Relaxed structures from a DFT study of the I2 stacking fault on (0001) in a random wurtzite Ga0.917B0.083N alloy

They can include metastable forms and reference structures, such as a clean host or a free molecule. Learned potentials proposed many of the starting structures, and made any amorphous part.

The alloy (B6Ga66N72), relaxed in r2SCAN:
144
Lattice="9.3906 -5.4217 0 0 10.8433 0 0 1.8072 15.3242" pbc="T T T"
Ga 6.25 -1.798 0.335
Ga 1.543 0.852 0.315
Ga 4.721 0.925 0.343
Ga 7.841 1.019 0.34
Ga 0.006 3.633 0.322
Ga 3.125 3.609 0.331
B 9.382 3.593 0.256
Ga 7.874 6.248 0.339
Ga 4.695 6.306 0.316
Ga 1.491 6.414 0.262
Ga 3.068 9.034 0.332
Ga 6.319 3.548 0.38
N -0.001 9.002 1.929
N 1.627 0.91 2.249
N 1.505 6.345 2.219
N 4.695 6.272 2.249
N 6.236 -1.807 2.269
N 9.358 -1.787 2.253
N 4.91 1.025 2.294
N 7.579 1.038 2.342
N 3.119 3.586 2.262
N 7.829 6.26 2.274
N 3.175 9.071 2.255
N 6.246 3.328 2.355
Ga 9.305 1.849 2.833
Ga 7.836 4.396 2.831
Ga 1.526 9.905 2.782
Ga 4.723 -0.81 2.936
Ga 7.782 -0.845 2.879
Ga 0.025 1.798 2.891
Ga 3.23 1.778 2.936
B 6.195 1.768 2.864
Ga 4.718 4.444 2.888
Ga 1.557 4.527 2.875
Ga 3.122 7.236 2.873
Ga 6.259 7.213 2.882
N 6.043 1.682 4.647
N 1.539 9.914 4.709
N 7.846 -0.907 4.809
N 0.071 1.784 4.831
N 9.355 1.83 4.78
N 1.604 4.495 4.804
N 4.696 4.527 4.808
N 7.826 4.462 4.785
N 3.134 7.288 4.812
N 6.254 7.268 4.811
N 4.672 -0.652 4.895
N 3.344 1.659 4.894
Ga 6.234 -1.735 5.432
B 4.697 0.899 5.366
Ga 7.731 0.928 5.362
Ga 6.222 3.524 5.38
Ga 3.175 3.551 5.441
Ga 1.557 6.331 5.424
Ga 4.686 6.34 5.446
Ga 7.833 6.311 5.411
Ga 1.638 0.82 5.465
Ga 0.026 3.61 5.463
Ga 0.034 9.051 5.486
Ga 3.1 9.113 5.474
N 4.734 0.916 7.044
N 7.842 0.946 7.312
N 6.263 3.643 7.344
N 7.832 6.334 7.343
N 6.236 -1.778 7.354
N 1.586 0.616 7.432
N 0.052 3.578 7.41
N 3.13 3.568 7.36
N 1.557 6.319 7.353
N 4.654 6.376 7.377
N 0.217 9.165 7.44
N 2.904 9.143 7.456
Ga 4.633 -0.857 7.907
Ga 3.152 1.715 7.896
Ga 6.24 1.812 7.927
Ga 7.846 -0.889 7.976
Ga 0.058 1.723 8
Ga 1.619 4.531 8.05
Ga 7.875 4.524 7.974
Ga 4.656 4.554 8.028
Ga 6.264 7.25 7.978
Ga 0.023 7.288 7.976
B 1.571 9.919 7.988
Ga 3.071 7.259 8.059
N 1.568 9.898 9.643
N 3.158 1.796 9.838
N 4.692 -0.912 9.86
N 7.875 -0.9 9.913
N 0.05 1.791 9.942
N 6.244 1.847 9.892
N 9.373 1.809 9.902
N 7.771 4.534 9.9
N 6.262 7.252 9.905
N 1.793 4.644 10.014
N 4.465 4.674 9.998
N 3.089 7.011 10.033
Ga 3.097 -0.016 10.458
Ga 6.27 0.009 10.53
Ga 1.631 2.745 10.542
Ga 4.659 2.782 10.517
Ga 0.075 5.428 10.547
Ga 6.188 5.449 10.543
Ga 1.539 8.134 10.541
Ga 4.655 8.096 10.533
Ga 0.024 10.774 10.507
Ga 7.849 -2.728 10.555
Ga 7.843 2.738 10.578
B 3.114 5.444 10.556
N 3.104 5.457 12.213
N 3.104 0.011 12.412
N 4.739 2.734 12.44
N 7.844 -2.781 12.495
N 6.3 0.037 12.473
N 1.568 2.651 12.479
N 0 5.419 12.471
N 6.271 5.438 12.466
N 4.654 8.157 12.467
N 1.331 8.297 12.532
N 0.008 10.576 12.475
N 8.061 2.86 12.555
Ga 3.136 3.647 13.039
B 9.385 3.676 13.034
Ga 1.551 6.39 13.035
Ga 6.272 -1.812 13.102
Ga 1.499 0.81 13.128
Ga 4.683 0.917 13.075
Ga 7.88 0.986 13.126
Ga 0.008 3.604 13.104
Ga 6.333 3.63 13.082
Ga 7.889 6.218 13.143
Ga 4.672 6.314 13.053
Ga 3.057 9.061 13.092
N 9.371 3.858 14.897
N 6.297 -1.835 15.034
N 4.648 0.91 15.015
N 0.002 3.621 15.029
N 3.117 3.597 14.988
N 6.254 3.607 14.977
N 4.739 6.287 15.011
N 1.576 6.367 14.978
N 3.133 9.038 15.013
N 7.83 0.973 15.061
N 8.033 6.172 15.105
N 1.335 11.613 15.083

The alloy (B6Ga66N72), relaxed in r2SCAN:
144
Lattice="9.3906 -5.4217 0 0 10.8433 0 1.5651 -0.9036 15.3226" pbc="T T T"
Ga 6.257 -1.806 0.336
Ga 9.397 -1.796 0.326
Ga 1.538 0.851 0.311
Ga 4.717 0.927 0.342
Ga 7.839 1.019 0.341
Ga 3.123 3.597 0.329
B 9.381 3.593 0.257
Ga 7.874 6.246 0.34
Ga 4.699 6.3 0.315
Ga 1.491 6.411 0.267
Ga 3.069 9.035 0.339
Ga 6.316 3.545 0.382
N 9.39 3.58 1.931
N 1.627 0.912 2.242
N 1.504 6.346 2.226
N 4.698 6.269 2.25
N 3.174 -1.772 2.264
N 6.238 -1.812 2.27
N 9.356 -1.79 2.257
N 4.908 1.027 2.292
N 7.578 1.039 2.34
N 3.118 3.582 2.259
N 7.829 6.261 2.274
N 6.246 3.328 2.356
Ga 9.3 1.849 2.838
Ga 7.837 4.397 2.827
Ga 1.524 9.91 2.783
Ga 9.417 -3.628 2.893
Ga 4.727 -0.808 2.934
Ga 7.778 -0.841 2.879
Ga 3.228 1.777 2.935
B 6.194 1.768 2.865
Ga 4.717 4.441 2.888
Ga 1.558 4.524 2.873
Ga 3.126 7.234 2.877
Ga 6.258 7.211 2.887
N 6.042 1.683 4.641
N 1.539 9.928 4.71
N 6.252 -3.579 4.818
N 9.467 -3.642 4.831
N 7.834 -0.896 4.807
N 9.346 1.832 4.788
N 1.603 4.493 4.804
N 4.697 4.518 4.807
N 7.833 4.464 4.779
N 3.143 7.285 4.823
N 4.678 -0.648 4.893
N 3.346 1.661 4.89
Ga 9.4 -1.812 5.44
Ga 6.233 -1.738 5.44
B 4.696 0.906 5.364
Ga 7.718 0.935 5.382
Ga 3.175 3.547 5.444
Ga 6.233 3.521 5.368
Ga 1.552 6.334 5.415
Ga 7.836 6.309 5.409
Ga 3.103 -1.717 5.456
Ga 1.653 0.831 5.485
Ga 9.43 3.636 5.488
Ga 4.693 6.32 5.461
N 4.73 0.927 7.04
N 7.837 -4.51 7.338
N 7.811 0.965 7.347
N 6.294 3.633 7.317
N 1.55 6.33 7.345
N 6.231 -1.79 7.365
N 9.397 -1.842 7.37
N 2.911 -1.673 7.425
N 3.119 3.571 7.365
N 9.626 3.758 7.442
N 4.666 6.323 7.402
N 1.616 0.646 7.467
Ga 4.633 -0.846 7.891
Ga 9.446 -3.684 7.986
Ga 6.266 -3.612 7.991
B 1.589 -0.905 7.991
Ga 7.832 -0.876 7.992
Ga 3.193 1.743 7.964
Ga 6.195 1.833 7.962
Ga 9.409 1.876 7.978
Ga 1.566 4.52 7.989
Ga 4.691 4.475 8.044
Ga 7.891 4.527 7.967
Ga 3.087 7.29 7.986
N 1.598 -0.909 9.661
N 4.706 -0.879 9.835
N 9.45 -3.62 9.917
N 7.837 -0.847 9.941
N 9.336 1.834 9.904
N 1.567 4.527 9.916
N 7.815 4.529 9.891
N 3.146 7.205 9.913
N 6.272 7.208 9.927
N 3.364 1.915 9.951
N 6.013 1.949 9.951
N 4.662 4.283 10.022
Ga 4.705 -2.684 10.525
Ga 7.86 -2.699 10.55
Ga 3.142 0.024 10.47
Ga 6.224 0.075 10.516
Ga 1.657 2.71 10.527
B 4.676 2.716 10.521
Ga 7.734 2.728 10.527
Ga 9.43 5.38 10.486
Ga 1.56 8.124 10.513
Ga 9.434 0.045 10.598
Ga 3.119 5.401 10.608
Ga 6.221 5.369 10.551
N 4.657 2.73 12.193
N 3.098 -0.073 12.421
N 6.298 0.022 12.44
N 9.415 5.334 12.443
N 4.689 -2.68 12.465
N 7.877 -2.675 12.489
N 1.571 2.705 12.456
N 7.821 2.722 12.453
N 6.213 5.434 12.481
N 1.557 7.888 12.487
N 9.633 0.157 12.569
N 2.898 5.578 12.579
Ga 4.677 0.919 13.009
Ga 3.117 3.668 13.047
Ga 6.268 -1.787 13.101
Ga 9.458 -1.724 13.127
Ga 1.561 0.888 13.083
Ga 7.893 0.919 13.08
Ga 9.437 3.508 13.144
Ga 6.223 3.588 13.051
Ga 7.845 6.308 13.085
B 1.556 6.394 13.053
Ga 4.626 6.356 13.11
Ga 3.058 8.947 13.13
N 1.545 6.573 14.9
N 6.222 -1.801 15.034
N 1.563 0.906 15.012
N 4.673 0.876 14.966
N 7.818 0.895 14.975
N 3.142 3.649 14.987
N 6.3 3.567 15.01
N 4.7 6.326 15.029
N 7.866 6.289 15.022
N 9.401 -1.739 15.062
N 9.592 3.462 15.106
N 2.899 8.902 15.085

The alloy (B6Ga66N72), relaxed in r2SCAN:
144
Lattice="9.3906 -5.4217 0 0 10.8433 0 -1.5651 -0.9036 15.322" pbc="T T T"
Ga 3.069 -1.807 0.336
Ga 6.252 -1.798 0.338
Ga 1.543 0.852 0.312
Ga 4.72 0.927 0.344
Ga 7.834 1.018 0.337
Ga 0.007 3.627 0.323
Ga 3.128 3.601 0.332
Ga 4.696 6.306 0.32
Ga 7.874 6.251 0.335
Ga 1.493 6.411 0.261
B -0.011 9.016 0.259
Ga 6.316 3.543 0.381
N 0.001 8.999 1.929
N 1.628 0.912 2.244
N 1.507 6.345 2.218
N 7.83 -4.582 2.268
N 3.176 -1.771 2.261
N 6.234 -1.809 2.272
N 4.909 1.027 2.292
N 7.579 1.039 2.339
N -0.034 3.632 2.253
N 3.121 3.584 2.261
N 4.697 6.273 2.256
N 6.248 3.328 2.357
Ga 1.525 -0.936 2.781
Ga 7.84 4.401 2.826
Ga -0.083 7.268 2.835
Ga 6.265 -3.631 2.887
Ga 4.725 -0.806 2.937
Ga 7.78 -0.844 2.875
Ga 0.024 1.794 2.89
Ga 3.229 1.779 2.935
B 6.195 1.769 2.866
Ga 4.718 4.442 2.89
Ga 1.558 4.525 2.871
Ga 3.121 7.236 2.878
N 6.043 1.683 4.643
N 1.538 -0.922 4.706
N 6.269 -3.576 4.818
N 7.835 -0.905 4.802
N 0.072 1.78 4.826
N 1.602 4.489 4.801
N 4.698 4.521 4.811
N 7.84 4.47 4.78
N -0.029 7.245 4.784
N 3.133 7.287 4.823
N 4.672 -0.643 4.897
N 3.34 1.662 4.891
Ga 7.848 -4.533 5.438
Ga 6.228 -1.734 5.439
B 4.678 0.908 5.369
Ga 7.731 0.927 5.358
Ga 3.172 3.549 5.446
Ga 6.242 3.523 5.359
Ga 0.013 3.605 5.443
Ga 1.559 6.315 5.439
Ga 4.697 6.339 5.436
Ga 3.102 -1.716 5.463
Ga 1.638 0.826 5.469
Ga 0.04 9.047 5.486
N 4.699 0.939 7.066
N 7.841 0.944 7.307
N 6.313 3.629 7.308
N 7.863 -4.511 7.387
N 6.218 -1.781 7.363
N 2.911 -1.67 7.431
N 1.582 0.631 7.431
N 0.009 3.57 7.372
N 3.123 3.579 7.37
N 1.569 6.282 7.383
N 4.677 6.368 7.362
N 0.236 9.152 7.438
Ga 4.63 -0.832 7.92
Ga 6.229 1.805 7.905
Ga 6.274 -3.601 7.992
B 1.575 -0.908 7.98
Ga 7.826 -0.885 7.97
Ga 0.087 1.755 8.04
Ga 3.103 1.751 7.963
Ga 4.712 4.527 7.961
Ga 7.906 4.507 7.992
Ga 0.033 7.267 7.977
Ga 3.093 7.292 7.988
Ga 1.56 4.465 8.066
N 1.569 -0.904 9.625
N 6.311 -3.61 9.926
N 7.821 -0.896 9.901
N 4.689 -0.829 9.885
N 6.187 1.818 9.852
N 4.691 4.537 9.892
N 7.857 4.499 9.935
N 0.003 7.189 9.905
N 3.131 7.216 9.92
N 0.232 1.922 10.004
N 2.906 1.945 9.96
N 1.532 4.284 10.04
Ga 4.715 -2.68 10.532
Ga 7.91 -2.707 10.541
Ga 0.071 0.016 10.493
Ga 3.063 0.057 10.457
B 1.552 2.722 10.539
Ga 4.608 2.73 10.523
Ga 3.092 5.379 10.549
Ga 1.558 8.174 10.477
Ga 6.288 0.038 10.575
Ga 7.802 2.652 10.555
Ga -0.019 5.393 10.613
Ga 6.271 5.405 10.556
N 1.543 2.737 12.205
N 0.006 -0.069 12.441
N 3.157 0.015 12.396
N 1.551 8.174 12.428
N 4.742 -2.662 12.475
N 7.833 -2.714 12.466
N 7.811 2.449 12.508
N 4.7 2.726 12.45
N 3.088 5.446 12.479
N 6.273 5.35 12.496
N 6.495 0.153 12.556
N -0.234 5.575 12.583
Ga 1.567 0.929 13.021
Ga 7.838 -4.534 13.085
Ga 3.129 -1.783 13.085
Ga 6.324 -1.722 13.125
Ga 4.754 0.914 13.058
B 7.81 0.968 13.073
Ga 3.104 3.6 13.052
Ga -0.007 3.668 13.051
Ga 4.706 6.329 13.101
Ga 1.494 6.365 13.094
Ga -0.072 8.946 13.128
Ga 6.306 3.51 13.156
N 7.802 1.143 14.894
N 7.829 -4.516 15.014
N 3.087 -1.797 15.022
N 1.551 0.88 14.974
N 4.684 0.895 14.96
N 0.014 3.648 14.989
N 3.174 3.574 15.011
N 1.569 6.332 15.017
N 4.731 6.299 15.033
N 6.268 -1.739 15.06
N 6.461 3.461 15.112
N -0.233 8.901 15.083

The alloy (B6Ga66N72), relaxed in r2SCAN:
144
Lattice="9.3906 -5.4217 0 0 10.8433 0 1.5651 0.9036 15.3225" pbc="T T T"
Ga 6.248 -1.797 0.348
Ga 9.38 -1.804 0.315
Ga 1.533 0.851 0.312
Ga 4.725 0.933 0.329
Ga 7.839 1.02 0.337
Ga 3.123 3.602 0.326
B 9.386 3.598 0.256
Ga 4.698 6.315 0.328
Ga 7.885 6.26 0.316
Ga 1.487 6.401 0.255
Ga 3.066 9.027 0.335
Ga 6.336 3.548 0.391
N 9.392 3.578 1.928
N 9.35 -1.796 2.246
N 1.621 0.914 2.242
N 1.507 6.344 2.212
N 6.234 -1.807 2.278
N 4.913 1.03 2.283
N 7.581 1.038 2.34
N 3.119 3.585 2.257
N 4.696 6.279 2.258
N 7.833 6.266 2.258
N 3.173 9.071 2.26
N 6.254 3.327 2.359
Ga 9.307 1.848 2.831
Ga 7.842 4.401 2.825
Ga 1.524 9.91 2.781
Ga 9.414 -3.626 2.896
Ga 4.724 -0.804 2.933
Ga 7.78 -0.845 2.879
Ga 3.229 1.777 2.923
B 6.198 1.771 2.863
Ga 4.721 4.443 2.88
Ga 1.553 4.523 2.858
Ga 3.121 7.236 2.88
Ga 6.263 7.214 2.886
N 6.044 1.683 4.646
N 1.535 9.928 4.709
N 9.461 -3.639 4.834
N 7.837 -0.907 4.809
N 9.36 1.831 4.779
N 1.6 4.495 4.785
N 4.702 4.522 4.799
N 7.833 4.464 4.778
N 3.137 7.289 4.823
N 6.255 7.267 4.817
N 4.674 -0.644 4.893
N 3.344 1.659 4.879
Ga 9.414 -1.809 5.45
Ga 6.225 -1.735 5.443
B 4.686 0.906 5.363
Ga 7.734 0.93 5.357
Ga 3.172 3.549 5.414
Ga 6.233 3.524 5.373
Ga 1.557 6.322 5.423
Ga 4.691 6.327 5.449
Ga 7.833 6.306 5.414
Ga 1.647 0.834 5.475
Ga 9.428 3.632 5.488
Ga 3.101 9.13 5.458
N 4.713 0.932 7.055
N 7.853 0.945 7.306
N 3.119 3.574 7.32
N 6.29 3.63 7.336
N 7.825 6.321 7.344
N 6.21 -1.786 7.373
N 9.432 -1.838 7.387
N 1.597 0.653 7.448
N 9.622 3.748 7.444
N 1.57 6.301 7.357
N 4.657 6.338 7.385
N 2.902 9.18 7.425
Ga 4.611 -0.832 7.924
Ga 6.239 1.793 7.909
Ga 9.426 -3.684 7.986
Ga 7.837 -0.893 7.96
Ga 3.154 1.776 7.961
Ga 9.436 1.855 7.977
Ga 4.661 4.49 8.011
Ga 7.893 4.516 7.996
Ga 6.255 7.227 7.99
Ga 3.082 7.3 7.989
B 1.578 9.956 7.987
Ga 1.618 4.501 8.054
N 1.572 9.982 9.64
N 9.386 -3.608 9.91
N 7.856 -0.918 9.889
N 4.645 -0.848 9.888
N 6.23 1.782 9.855
N 9.42 1.771 9.906
N 3.134 2.069 9.948
N 7.819 4.484 9.937
N 3.133 7.245 9.914
N 6.246 7.189 9.923
N 1.797 4.436 10.026
N 4.478 4.391 9.973
Ga 6.239 -1.801 10.509
Ga 9.461 -1.794 10.538
Ga 1.604 0.942 10.459
Ga 7.814 0.898 10.51
B 3.136 3.641 10.524
Ga 6.193 3.593 10.515
Ga 9.467 3.61 10.506
Ga 4.661 6.263 10.534
Ga 3.062 9.057 10.511
Ga 4.636 0.968 10.558
Ga 1.607 6.331 10.617
Ga 7.841 6.31 10.571
N 3.132 3.655 12.181
N 6.22 -1.819 12.448
N 1.57 0.897 12.401
N 7.806 0.903 12.438
N 6.292 3.596 12.441
N 9.405 -1.731 12.47
N 4.623 0.86 12.492
N 9.637 3.503 12.49
N 4.719 6.308 12.462
N 7.894 6.285 12.514
N 2.893 8.921 12.505
N 1.567 6.618 12.592
Ga 1.599 2.732 12.996
Ga 4.664 2.722 13.032
Ga 7.907 2.716 13.045
Ga 3.105 5.459 13.043
B 1.562 8.196 13.046
Ga 7.839 -2.701 13.095
Ga 3.041 -0.082 13.139
Ga 6.238 0.001 13.097
Ga 9.411 0.103 13.126
Ga 9.481 5.342 13.141
Ga 6.29 5.402 13.118
Ga 4.617 8.122 13.072
N 1.582 2.716 14.95
N 1.546 8.371 14.885
N 7.861 -2.731 15.029
N 6.217 0.006 15.031
N 4.667 2.685 14.98
N 7.828 2.716 14.95
N 3.121 5.436 14.982
N 4.693 8.128 15.002
N 9.385 0.069 15.061
N 9.605 5.276 15.104
N 6.32 5.386 15.058
N 2.901 10.707 15.092

The alloy (B6Ga66N72), relaxed in r2SCAN:
144
Lattice="9.3906 -5.4217 0 0 10.8433 0 -1.5651 0.9036 15.3236" pbc="T T T"
Ga 6.246 -1.808 0.338
Ga 1.541 0.856 0.306
Ga 4.73 0.919 0.333
Ga 7.827 1.028 0.316
Ga -0.015 3.633 0.342
Ga 3.123 3.594 0.315
Ga 4.695 6.293 0.303
Ga 7.869 6.255 0.338
Ga 1.488 6.422 0.282
B -0.006 9.023 0.261
Ga 3.069 9.027 0.335
Ga 6.326 3.542 0.381
N 0.002 9.003 1.93
N 1.624 0.915 2.239
N 3.119 3.581 2.25
N 4.694 6.27 2.239
N 1.507 6.352 2.232
N 3.175 -1.773 2.261
N 6.233 -1.811 2.27
N 4.915 1.024 2.282
N 7.577 1.042 2.327
N -0.042 3.633 2.266
N 7.825 6.264 2.273
N 6.25 3.324 2.351
Ga 7.838 4.398 2.825
Ga -0.088 7.272 2.833
Ga 1.526 9.911 2.779
Ga 4.726 -0.808 2.935
Ga 7.774 -0.841 2.877
Ga 0.023 1.796 2.895
Ga 3.231 1.776 2.922
B 6.198 1.769 2.858
Ga 4.719 4.44 2.874
Ga 1.558 4.525 2.863
Ga 3.126 7.236 2.882
Ga 6.254 7.212 2.885
N 6.046 1.682 4.64
N 1.536 9.927 4.708
N 6.25 -3.574 4.815
N 7.837 -0.903 4.805
N 0.072 1.783 4.835
N 1.604 4.492 4.792
N 4.703 4.522 4.791
N 7.832 4.463 4.777
N -0.031 7.252 4.781
N 3.141 7.287 4.826
N 4.677 -0.646 4.895
N 3.346 1.657 4.877
Ga 6.233 -1.734 5.444
B 4.69 0.908 5.361
Ga 7.734 0.931 5.36
Ga 3.18 3.546 5.414
Ga 6.231 3.521 5.367
Ga 0.019 3.615 5.45
Ga 1.558 6.321 5.425
Ga 7.831 6.309 5.407
Ga 3.1 -1.715 5.46
Ga 1.647 0.832 5.475
Ga 4.693 6.322 5.452
Ga 0.037 9.053 5.486
N 4.721 0.938 7.049
N 7.82 -4.513 7.336
N 7.86 0.951 7.307
N 3.137 3.566 7.32
N 6.289 3.627 7.324
N 6.229 -1.776 7.373
N 2.899 -1.667 7.431
N 0.031 3.587 7.39
N 1.571 6.296 7.363
N 4.665 6.328 7.388
N 0.226 9.17 7.444
N 1.593 0.647 7.452
Ga 4.622 -0.827 7.898
Ga 6.25 1.798 7.913
Ga 6.252 -3.604 7.989
B 1.562 -0.895 7.989
Ga 7.844 -0.869 7.992
Ga 0.033 1.739 7.982
Ga 3.153 1.764 7.959
Ga 1.625 4.48 8.034
Ga 4.676 4.48 8.03
Ga 7.881 4.524 7.974
Ga 0.047 7.279 7.986
Ga 3.091 7.291 7.986
N 1.546 -0.88 9.664
N 4.668 -0.828 9.843
N 7.875 -0.855 9.941
N -0.011 1.815 9.906
N 6.258 1.797 9.859
N 3.133 2.04 9.945
N 7.785 4.52 9.901
N 0.047 7.201 9.917
N 3.148 7.23 9.911
N 6.231 7.23 9.921
N 1.815 4.382 9.99
N 4.509 4.368 10.007
Ga 3.097 -1.775 10.454
Ga 6.247 -1.758 10.513
Ga 1.584 0.923 10.47
Ga 4.658 0.973 10.526
Ga 0.078 3.624 10.537
B 3.15 3.599 10.52
Ga 1.626 6.258 10.545
Ga -0.012 9.038 10.518
Ga 7.814 -4.506 10.55
Ga 7.833 0.973 10.599
Ga 6.238 3.584 10.566
Ga 4.676 6.258 10.555
N 3.163 3.58 12.17
N 1.503 0.835 12.43
N 4.674 0.9 12.443
N 3.077 9.027 12.408
N 7.816 -4.498 12.474
N 6.256 -1.727 12.456
N 6.485 3.496 12.525
N -0.005 3.675 12.466
N 1.586 6.306 12.469
N 4.757 6.269 12.498
N -0.221 8.921 12.514
N 7.82 1.211 12.59
Ga 1.587 2.7 13.005
Ga 4.737 2.723 13.004
Ga 3.155 5.352 13.046
Ga 7.818 -2.678 13.086
Ga 3.106 -0.01 13.085
Ga 6.277 0.105 13.124
B 7.815 2.777 13.053
Ga -0.03 5.507 13.115
Ga 1.493 8.122 13.077
Ga 4.692 8.131 13.071
Ga -0.082 10.767 13.135
Ga 6.339 5.339 13.165
N 4.675 2.72 14.917
N 7.807 2.956 14.893
N 7.822 -2.698 15.018
N 3.088 -0.003 15.02
N 1.565 2.672 14.962
N 3.185 5.36 15.005
N -0.012 5.466 15.038
N 1.566 8.128 15.004
N 4.725 8.102 15.012
N 6.252 0.071 15.059
N 6.467 5.275 15.121
N -0.224 10.711 15.093

The alloy (B6Ga66N72), relaxed in r2SCAN:
144
Lattice="9.3906 -5.4217 0 0 10.8433 0 0 -1.8072 15.3214" pbc="T T T"
Ga 7.878 -4.586 0.342
Ga 6.251 -1.8 0.34
Ga 1.535 0.844 0.328
Ga 4.73 0.915 0.35
Ga 7.836 1.022 0.344
Ga 0.004 3.635 0.308
Ga 3.127 3.601 0.318
B 9.383 3.6 0.255
Ga 4.698 6.308 0.321
Ga 1.491 6.409 0.258
Ga 3.068 9.013 0.311
Ga 6.322 3.555 0.372
N 9.389 3.579 1.927
N 3.174 -1.78 2.244
N 9.356 -1.789 2.241
N 1.507 6.347 2.213
N 7.828 -4.58 2.276
N 6.235 -1.81 2.272
N 1.621 0.909 2.255
N 4.915 1.022 2.294
N 7.581 1.038 2.343
N 6.248 3.328 2.349
N 3.121 3.585 2.252
N 4.694 6.275 2.252
Ga 1.526 -0.94 2.78
Ga 9.307 1.849 2.832
Ga 7.837 4.398 2.827
Ga 6.257 -3.63 2.888
Ga 4.722 -0.812 2.934
Ga 7.781 -0.846 2.874
Ga 0.024 1.799 2.894
Ga 3.23 1.776 2.925
B 6.197 1.767 2.865
Ga 4.721 4.442 2.88
Ga 1.558 4.525 2.858
Ga 3.122 7.235 2.879
N 6.046 1.683 4.642
N 1.537 -0.917 4.71
N 6.25 -3.576 4.819
N 7.839 -0.907 4.803
N 0.07 1.785 4.831
N 9.361 1.831 4.78
N 1.602 4.494 4.785
N 4.703 4.522 4.798
N 7.831 4.464 4.781
N 3.136 7.288 4.822
N 4.674 -0.647 4.895
N 3.346 1.658 4.881
Ga 7.834 -4.532 5.412
Ga 6.229 -1.735 5.44
B 4.691 0.908 5.361
Ga 7.734 0.928 5.356
Ga 3.175 3.548 5.413
Ga 6.231 3.521 5.375
Ga 0.022 3.612 5.446
Ga 1.557 6.32 5.425
Ga 3.099 -1.717 5.463
Ga 1.645 0.835 5.475
Ga 4.686 6.325 5.453
Ga 0.037 9.054 5.489
N 4.725 0.937 7.056
N 7.825 -4.507 7.344
N 7.858 0.942 7.303
N 3.126 3.57 7.316
N 6.287 3.623 7.334
N 6.219 -1.782 7.368
N 2.898 -1.667 7.431
N 0.037 3.584 7.381
N 1.564 6.292 7.359
N 4.647 6.334 7.39
N 0.225 9.175 7.446
N 1.591 0.659 7.452
Ga 4.618 -0.83 7.904
Ga 6.259 1.792 7.928
Ga 6.243 -3.611 7.981
B 1.572 -0.88 7.99
Ga 7.844 -0.89 7.97
Ga 0.033 1.753 8.005
Ga 3.16 1.771 7.952
Ga 1.617 4.482 8.046
Ga 4.665 4.483 8.019
Ga 7.878 4.529 7.98
Ga 0.043 7.278 7.975
Ga 3.068 7.291 8.003
N 1.564 -0.849 9.641
N 6.21 -3.638 9.908
N 9.384 -3.572 9.946
N 7.868 -0.911 9.903
N 4.657 -0.838 9.854
N 6.291 1.78 9.888
N 3.157 2.053 9.935
N 7.784 4.529 9.909
N 0.036 7.21 9.901
N 3.089 7.224 9.94
N 1.803 4.384 10.005
N 4.49 4.374 9.985
Ga 3.077 -1.777 10.474
Ga 6.235 -1.792 10.493
Ga 1.61 0.958 10.46
Ga 4.673 0.973 10.532
B 3.152 3.605 10.516
Ga 6.216 3.592 10.545
Ga 4.638 6.259 10.535
Ga 0.026 9.066 10.465
Ga 7.81 -4.492 10.554
Ga 7.875 0.889 10.574
Ga 0.071 3.665 10.61
Ga 1.562 6.247 10.597
N 3.152 3.596 12.175
N 3.051 -1.843 12.439
N 6.237 -1.804 12.425
N 1.575 0.94 12.409
N 0.011 9.061 12.409
N 7.834 -4.443 12.485
N 8.055 0.79 12.539
N 4.728 0.888 12.45
N 6.325 3.574 12.49
N 4.659 6.296 12.465
N 0.002 3.916 12.595
N 1.335 6.193 12.556
Ga 4.692 2.714 13.045
Ga 1.574 2.794 13.019
Ga 3.061 5.364 13.028
Ga 4.665 -2.714 13.07
Ga 7.846 -2.601 13.119
Ga 0.011 0.024 13.07
Ga 3.128 -0.013 13.083
Ga 6.332 0 13.065
B 9.384 0.063 13.09
Ga 7.913 2.643 13.138
Ga 6.275 5.423 13.104
Ga 1.479 8.055 13.127
N 9.369 0.237 14.89
N 4.652 -2.711 15.012
N 0.008 0.005 15.004
N 3.116 -0.044 15.016
N 6.255 -0.001 14.965
N 4.737 2.684 15.005
N 1.579 2.752 14.965
N 3.132 5.393 14.966
N 6.299 5.395 15.035
N 7.823 -2.637 15.057
N 8.036 2.571 15.103
N 1.337 7.997 15.086
